Relaxed structures from a DFT study of a Ga dangling bond (backed by three N) near the interface of SiO2 on GaN(1-100)

They can include metastable forms and reference structures, such as a clean host or a free molecule. Learned potentials proposed many of the starting structures, and made any amorphous part.

A periodic cell (Ga160H7N160O140Si70, charge +1), relaxed in HSE06:
537
Lattice="12.7344 10.3688 0 -12.7344 10.3688 0 -0.7418 0.9081 25.2844" pbc="T T T"
N -1.841 4.701 0.425
N -1.839 15.071 0.425
Ga -1.831 2.727 0.599
N 4.572 4.835 0.626
Ga 1.395 8.045 0.595
N 10.852 9.888 0.648
N -11.272 10.03 0.607
N 1.46 10.036 0.606
Ga -1.829 13.097 0.6
N 4.573 15.204 0.637
Ga 1.392 18.409 0.608
Ga 1.404 2.789 0.688
N -5.021 4.609 0.707
N 1.395 4.743 0.672
Ga -1.802 7.934 0.656
Ga -4.997 8.016 0.702
Ga 7.737 8.016 0.702
N -1.882 9.888 0.653
Ga 1.404 13.163 0.697
N -5.02 14.977 0.703
N 1.396 15.115 0.681
Ga -1.803 18.304 0.659
Ga -8.185 8.054 0.81
Ga 4.551 8.054 0.806
N -8.114 10.009 0.833
N 4.62 10.009 0.837
Ga -8.142 13.245 0.803
Ga 4.592 13.247 0.81
N -5.038 9.986 0.911
N 7.695 9.985 0.913
Ga -5.003 13.063 0.943
Ga 7.73 13.064 0.946
Ga -0.215 0.235 1.497
Ga -3.396 5.361 1.548
Ga -0.252 5.422 1.471
Ga -0.215 10.606 1.5
Ga -3.396 15.73 1.547
Ga -0.252 15.792 1.477
N -0.224 2.185 1.577
Ga 6.169 5.422 1.649
Ga 2.968 5.477 1.591
N -3.391 7.31 1.631
N -0.18 7.376 1.587
N -0.224 12.556 1.582
Ga 2.968 15.847 1.6
N -3.392 17.679 1.633
N -0.186 17.744 1.596
Ga -6.565 5.424 1.655
N -6.576 7.367 1.692
N 2.918 7.419 1.672
N 6.158 7.366 1.69
Ga -9.749 10.648 1.693
Ga -3.388 10.579 1.724
Ga 2.984 10.648 1.695
Ga 9.347 10.579 1.723
N -3.33 12.524 1.729
N 9.402 12.523 1.729
N -9.753 12.599 1.687
N 2.981 12.599 1.694
N 2.918 17.788 1.679
Ga -6.589 10.635 1.838
Ga 6.145 10.635 1.842
N -6.623 12.574 1.835
N 6.111 12.573 1.841
Ga -0.224 2.821 3.415
N -3.387 4.773 3.423
N -0.23 4.785 3.352
N 2.972 4.809 3.435
Ga -0.201 8.004 3.421
N -0.206 9.97 3.381
Ga -0.224 13.19 3.42
N -3.384 15.142 3.423
N -0.229 15.153 3.358
N 2.972 15.177 3.443
Ga -0.202 18.374 3.428
N -0.207 20.339 3.378
Ga -3.363 2.82 3.522
Ga 2.967 2.852 3.502
Ga -9.794 8.023 3.505
Ga -6.577 7.997 3.526
Ga -3.384 7.968 3.466
Ga 2.941 8.021 3.499
Ga 6.159 7.995 3.524
Ga 9.352 7.968 3.467
N -3.383 9.927 3.529
N 9.353 9.927 3.528
N -9.769 9.98 3.503
N 2.965 9.979 3.506
Ga -3.362 13.188 3.522
Ga 2.967 13.221 3.509
N -6.581 15.169 3.495
N 6.152 15.169 3.5
N -6.586 9.947 3.613
N 6.148 9.946 3.617
Ga -6.585 13.219 3.607
Ga 6.149 13.219 3.611
Ga -1.789 5.417 4.345
Ga 1.352 5.426 4.337
Ga -1.788 15.786 4.349
Ga 1.352 15.796 4.343
N -1.773 2.179 4.413
N 1.357 2.205 4.381
Ga -4.966 5.42 4.392
Ga 4.548 5.439 4.398
N -8.195 7.386 4.43
N -4.971 7.364 4.424
N -1.776 7.367 4.389
N 1.356 7.378 4.415
N 4.539 7.386 4.427
N 7.764 7.364 4.423
Ga -11.382 10.616 4.371
Ga -1.772 10.589 4.381
Ga 1.352 10.615 4.372
Ga 10.964 10.59 4.38
N -1.772 12.547 4.417
N 1.357 12.571 4.388
Ga -4.965 15.787 4.389
Ga 4.547 15.81 4.404
N -1.777 17.736 4.394
N 1.356 17.747 4.42
Ga -8.195 10.614 4.458
Ga -4.965 10.594 4.453
Ga 4.539 10.613 4.459
Ga 7.772 10.594 4.451
N -8.197 12.57 4.46
N -4.959 12.554 4.45
N 4.537 12.568 4.466
N 7.775 12.553 4.452
Ga -1.793 2.827 6.235
Ga 1.363 2.833 6.216
N -4.974 4.783 6.238
N -1.799 4.785 6.202
N 1.364 4.791 6.193
N 4.56 4.795 6.24
Ga -1.781 8.004 6.23
Ga 1.37 8.013 6.247
N -11.366 9.973 6.216
N -1.784 9.96 6.228
N 1.368 9.971 6.222
N 10.953 9.96 6.226
Ga -1.793 13.196 6.238
Ga 1.363 13.203 6.221
N -4.969 15.152 6.235
N -1.794 15.152 6.206
N 1.365 15.158 6.2
N 4.558 15.162 6.247
Ga -1.777 18.375 6.234
Ga -8.189 8.017 6.268
Ga -4.977 8.008 6.257
Ga 4.548 8.013 6.264
Ga 7.763 8.005 6.255
N -8.189 9.967 6.277
N -4.975 9.96 6.279
N 4.546 9.965 6.282
N 7.763 9.958 6.278
Ga -8.182 13.209 6.272
Ga -4.967 13.197 6.27
Ga 4.553 13.21 6.276
Ga 7.768 13.198 6.271
Ga 1.371 18.386 6.252
Ga -0.217 5.422 7.142
Ga 2.951 5.429 7.134
N -9.784 12.565 7.148
Ga -6.567 15.791 7.147
Ga -0.215 15.794 7.149
Ga 2.951 15.801 7.14
N -0.214 2.191 7.157
Ga -3.378 5.419 7.152
N -6.587 7.376 7.171
N -3.369 7.371 7.158
N -0.199 7.377 7.204
N 2.952 7.385 7.204
N 6.15 7.375 7.167
Ga -9.787 10.609 7.161
Ga -6.585 10.606 7.16
Ga -3.373 10.603 7.157
Ga -0.21 10.602 7.152
Ga 2.948 10.607 7.158
Ga 6.158 10.604 7.152
Ga 9.368 10.602 7.155
N -6.571 12.564 7.166
N -3.376 12.559 7.186
N -0.213 12.557 7.164
N 2.95 12.561 7.157
N 6.162 12.561 7.171
N 9.357 12.559 7.185
Ga -3.375 15.787 7.154
Ga 6.164 15.796 7.152
N -3.367 17.739 7.161
N -0.198 17.745 7.209
N 2.952 17.752 7.208
Ga -0.204 20.972 7.156
Ga -0.222 2.834 8.978
N -3.384 4.783 9
N -0.221 4.794 8.99
N 2.955 4.797 8.972
Ga -6.593 8.016 9.005
Ga -3.368 8.013 8.985
Ga 6.154 8.003 8.999
N -9.778 9.97 8.993
N -6.591 9.966 8.985
N -3.381 9.97 8.993
N -0.21 9.958 8.998
N 2.958 9.97 9.008
N 6.159 9.958 8.983
N 9.359 9.969 8.99
Ga -9.774 13.204 8.967
Ga -6.568 13.207 8.991
Ga -3.391 13.201 9.02
Ga -0.228 13.206 8.981
Ga 2.961 13.208 8.97
Ga 6.173 13.211 8.991
Ga 9.348 13.202 9.018
N -6.56 15.162 8.993
N -3.376 15.151 9.003
N -0.216 15.159 9
N 2.954 15.16 8.979
N 6.168 15.16 8.999
Ga -3.358 18.381 8.988
N -0.202 20.333 8.992
Ga -0.188 8.004 9.051
Ga 2.957 8.015 9.053
Ga -0.179 18.384 9.058
Ga 2.956 18.395 9.059
N -1.799 2.2 9.94
N 1.37 2.18 9.861
Ga -4.967 5.407 9.938
Ga -1.806 5.409 9.947
Ga 1.369 5.45 9.903
Ga 4.561 5.433 9.869
N -4.972 7.358 9.862
N 7.768 7.356 9.866
Ga -11.354 10.581 9.936
Ga -8.184 10.594 9.907
Ga -5 10.624 9.871
Ga -1.798 10.609 9.911
Ga 1.358 10.583 9.903
Ga 4.58 10.594 9.865
Ga 7.753 10.623 9.871
Ga 10.952 10.608 9.907
N 1.372 12.541 9.877
N 4.567 12.548 9.879
N -8.168 12.557 9.868
N -1.798 12.567 9.946
Ga -4.961 15.77 9.936
Ga 1.372 15.827 9.912
Ga 4.557 15.814 9.876
N -8.185 7.39 9.984
N -1.784 7.366 9.952
N 4.554 7.391 9.976
N -4.992 12.581 9.953
N 7.743 12.579 9.955
Ga -1.801 15.781 9.956
N -1.779 17.734 9.957
N 1.399 7.404 10.081
N 1.401 17.767 10.086
Ga 1.377 2.87 11.637
Ga -4.966 8.036 11.644
Ga 7.779 8.027 11.649
Ga 1.351 13.259 11.64
N 1.36 4.838 11.716
N 4.565 4.809 11.678
N 4.56 9.942 11.739
N -8.203 9.96 11.728
N -5.017 9.98 11.67
N -1.783 9.951 11.729
N 7.729 9.975 11.668
N 10.954 9.952 11.724
Ga -8.179 13.214 11.666
Ga 4.587 13.237 11.664
N 1.367 15.2 11.728
N 4.557 15.171 11.684
Ga -1.789 2.849 11.775
N -4.951 4.777 11.806
N -1.83 4.797 11.801
Ga -8.16 8.027 11.847
Ga -1.783 8 11.771
Ga 4.584 7.983 11.836
N -11.347 9.934 11.76
N 1.389 9.919 11.8
Ga -5.022 13.202 11.813
Ga -1.801 13.219 11.779
Ga 7.729 13.207 11.812
N -4.942 15.146 11.802
N -1.82 15.164 11.813
Ga -1.774 18.373 11.778
Ga 1.406 7.97 12.012
Ga 1.41 18.385 12.018
Ga 2.98 10.698 12.373
N -9.784 12.601 12.519
N 2.955 12.574 12.525
N -0.161 2.151 12.611
N -6.486 7.331 12.611
N 6.25 7.334 12.621
N -3.417 7.427 12.646
Ga -3.419 10.582 12.588
Ga 9.339 10.58 12.59
N -3.397 12.514 12.641
N -0.165 12.509 12.618
N 9.343 12.513 12.64
Ga -0.219 5.364 12.748
Ga 2.984 5.396 12.65
Ga -6.603 10.549 12.666
Ga -9.773 10.618 12.719
Ga -0.233 10.551 12.715
Ga 6.181 10.553 12.677
N -6.643 12.514 12.725
N 6.098 12.505 12.726
Ga -6.581 15.739 12.655
Ga 6.147 15.748 12.662
Ga 2.986 15.784 12.669
N -3.413 17.791 12.654
Ga -0.198 20.919 12.691
Ga -3.39 5.447 12.81
Ga -0.213 15.739 12.766
Ga -3.388 15.81 12.819
N -0.244 7.324 12.907
N -0.241 17.691 12.915
N 3.096 7.38 13.075
N 3.103 17.731 13.108
H -3.371 12.781 13.625
H 9.376 12.782 13.623
Si 0.04 2.765 14.242
O -0.177 4.345 14.248
O 2.886 4.448 14.156
O -6.639 9.535 14.183
O 6.09 9.549 14.188
O -3.574 9.78 14.184
O 9.142 9.776 14.182
H -9.848 10.282 14.2
Si -9.84 13.231 14.162
Si 2.895 13.205 14.184
O -6.755 14.781 14.184
O 2.886 14.779 14.151
O 5.935 14.761 14.177
Si -6.362 7.967 14.256
Si 6.368 7.978 14.263
Si -3.52 8.187 14.251
O -0.183 9.607 14.272
Si 0.043 13.113 14.253
Si -6.981 13.21 14.333
Si 5.75 13.19 14.335
O -0.14 14.694 14.257
Si -3.522 18.553 14.258
O -0.23 19.989 14.262
Si -0.582 8.076 14.517
Si -0.587 18.455 14.518
O -3.252 5.074 14.588
O -3.245 15.421 14.594
O 1.508 2.3 14.778
Si 3.604 7.522 14.849
O 1.516 12.6 14.764
O -8.464 12.722 14.816
O 4.267 12.65 14.802
O -7.52 7.073 14.941
O -4.904 7.606 14.886
O 7.822 7.607 14.891
O -2.128 7.776 14.928
Si 3.639 17.849 14.891
O -2.132 18.139 14.939
O -1.089 1.943 15.046
O 5.181 7.134 14.961
O -1.08 12.292 15.063
O -6.071 12.528 15.441
O 6.652 12.53 15.457
O 3.6 9.013 15.553
O -9.036 8.913 15.682
O 2.81 6.493 15.792
O 0.147 7.386 15.767
O 2.85 16.811 15.836
O 0.158 17.768 15.762
Si -3.373 4.741 16.155
Si -3.36 15.094 16.166
O -4.842 4.168 16.46
O -4.819 14.508 16.488
Si -1.373 2.319 16.588
O -2.358 3.565 16.586
Si -1.356 12.676 16.609
O -2.326 13.932 16.598
Si -5.452 13.081 16.821
Si 7.264 13.119 16.83
O -4.464 11.864 17.123
Si 3.855 9.24 17.188
O 8.237 11.903 17.167
O 0.024 2.743 17.256
O -3.138 5.89 17.262
Si -8.832 9.161 17.29
O 0.056 13.088 17.259
O -3.124 16.254 17.259
Si 2.781 6.458 17.428
Si 0.081 7.599 17.386
O -1.948 11.421 17.423
O 10.766 11.425 17.386
Si 0.094 17.975 17.382
Si 2.778 16.786 17.471
O 0.359 9.18 17.582
O -9.933 10.294 17.64
O 2.732 10.337 17.571
O 0.401 19.548 17.583
O 3.633 7.771 17.843
O 1.255 6.623 17.925
O 5.239 9.71 17.915
O 1.24 16.968 17.926
O -9.105 7.704 17.956
O -7.45 9.623 18.015
O 3.432 5.155 18.113
O -6.404 13.34 18.077
O 6.3 13.419 18.07
O 3.399 15.462 18.145
O -1.258 7.282 18.2
Si -3.371 11.457 18.196
Si 9.367 11.479 18.195
O -1.256 17.675 18.188
Si -11.285 10.004 18.479
Si 1.418 10.005 18.463
Si -2.628 6.549 18.64
Si -2.618 16.931 18.631
Si 0.453 2.531 18.796
O -3.707 10.031 18.787
O 9.04 10.048 18.775
Si 0.431 12.881 18.818
O -11.893 11.364 19.048
O 1.669 3.5 19.061
O 0.806 11.342 19.08
O 1.638 13.839 19.148
O -3.797 17.907 19.131
O -3.799 7.528 19.155
Si 3.113 4.09 19.306
O -3.334 12.607 19.333
O 9.448 12.627 19.33
Si 3.1 14.405 19.345
O 4.15 13.192 19.368
O -8.56 13.26 19.373
Si 5.617 9.9 19.517
Si -6.988 12.959 19.523
Si 5.737 12.971 19.508
O 1.869 9.01 19.625
Si -7.114 9.865 19.611
O -0.804 13.32 19.735
O 1.844 19.393 19.674
O -0.749 2.953 19.767
Si -4.182 8.924 19.845
Si 8.541 8.934 19.811
O -6.725 11.411 19.837
O 6.068 11.426 19.766
O -2.307 5.611 19.942
O -2.3 16.003 19.942
O 6.918 9.015 19.955
O -5.793 9.017 20.056
Si -2.105 2.406 20.429
Si -2.147 12.778 20.425
O -8.426 9.573 20.533
O 4.308 9.638 20.453
O -6.324 13.795 20.745
O 6.37 13.805 20.748
O 3.101 4.763 20.763
Si -9.823 8.787 20.842
Si 2.936 8.828 20.805
O 3.147 15.062 20.806
O 3.384 7.305 20.919
O 3.313 17.615 20.915
O -1.837 11.305 20.969
O 10.919 11.288 20.951
O -4.565 5.316 21.168
O 5.486 5.82 21.223
O -3.308 9.128 21.208
O 9.396 9.141 21.19
O -4.565 15.717 21.163
O 5.489 16.214 21.236
Si -2.964 5.08 21.334
Si -2.966 15.47 21.328
O -2.615 3.504 21.489
Si 3.891 5.927 21.516
O -2.642 13.888 21.477
Si -6.034 15.165 21.547
Si 3.889 16.273 21.531
Si 6.689 15.167 21.552
O -0.671 9.012 21.769
Si -2.017 9.931 21.794
O -0.697 19.356 21.783
Si -2.034 20.292 21.783
O -10.692 9.15 22.143
O 2.062 9.205 22.099
O -2.389 5.763 22.719
O -2.385 16.14 22.717
Si 0.593 9.319 22.774
Si 0.566 19.656 22.794
O 3.486 5.813 23.09
O -12.428 10.871 23.127
O 0.314 10.898 23.116
O 3.491 16.171 23.107
O -6.023 15.052 23.169
O 6.699 15.054 23.175
O -2.209 10.427 23.314
O 10.51 10.433 23.297
O -4.522 11.043 23.838
O 8.204 11.042 23.839
O -7.308 11.069 23.899
O 5.423 11.07 23.901
O -10.107 11.255 23.854
O 2.626 11.26 23.861
O -4.462 6.606 23.962
O -4.46 16.977 23.962
Si -2.857 6.463 24.112
O -7.103 6.821 24.149
O 5.632 6.815 24.138
O 0.577 8.454 24.135
Si -2.855 16.836 24.112
O 0.543 18.797 24.157
Si -5.834 5.856 24.262
Si -2.99 11.403 24.294
Si 9.738 11.404 24.289
Si -11.64 11.652 24.267
Si 1.095 11.666 24.27
Si -5.831 16.223 24.257
O -2.652 2.597 24.375
O 0.787 2.845 24.373
Si 4.04 6.623 24.363
O -2.287 7.917 24.382
O -2.644 12.964 24.376
O 0.792 13.227 24.38
Si 4.04 16.99 24.375
O -2.294 18.292 24.383
O -9.26 8.097 24.531
O 3.482 8.1 24.524
H -5.693 8.731 24.472
H 7.037 8.73 24.473
Si -8.706 11.666 24.507
Si 4.028 11.67 24.513
O -8.663 13.259 24.549
Si -5.875 11.537 24.552
Si 6.855 11.538 24.555
O 4.072 13.261 24.557
O -5.787 13.108 24.667
O 6.943 13.109 24.67
H 0.684 5.984 24.991
H 0.686 16.357 25
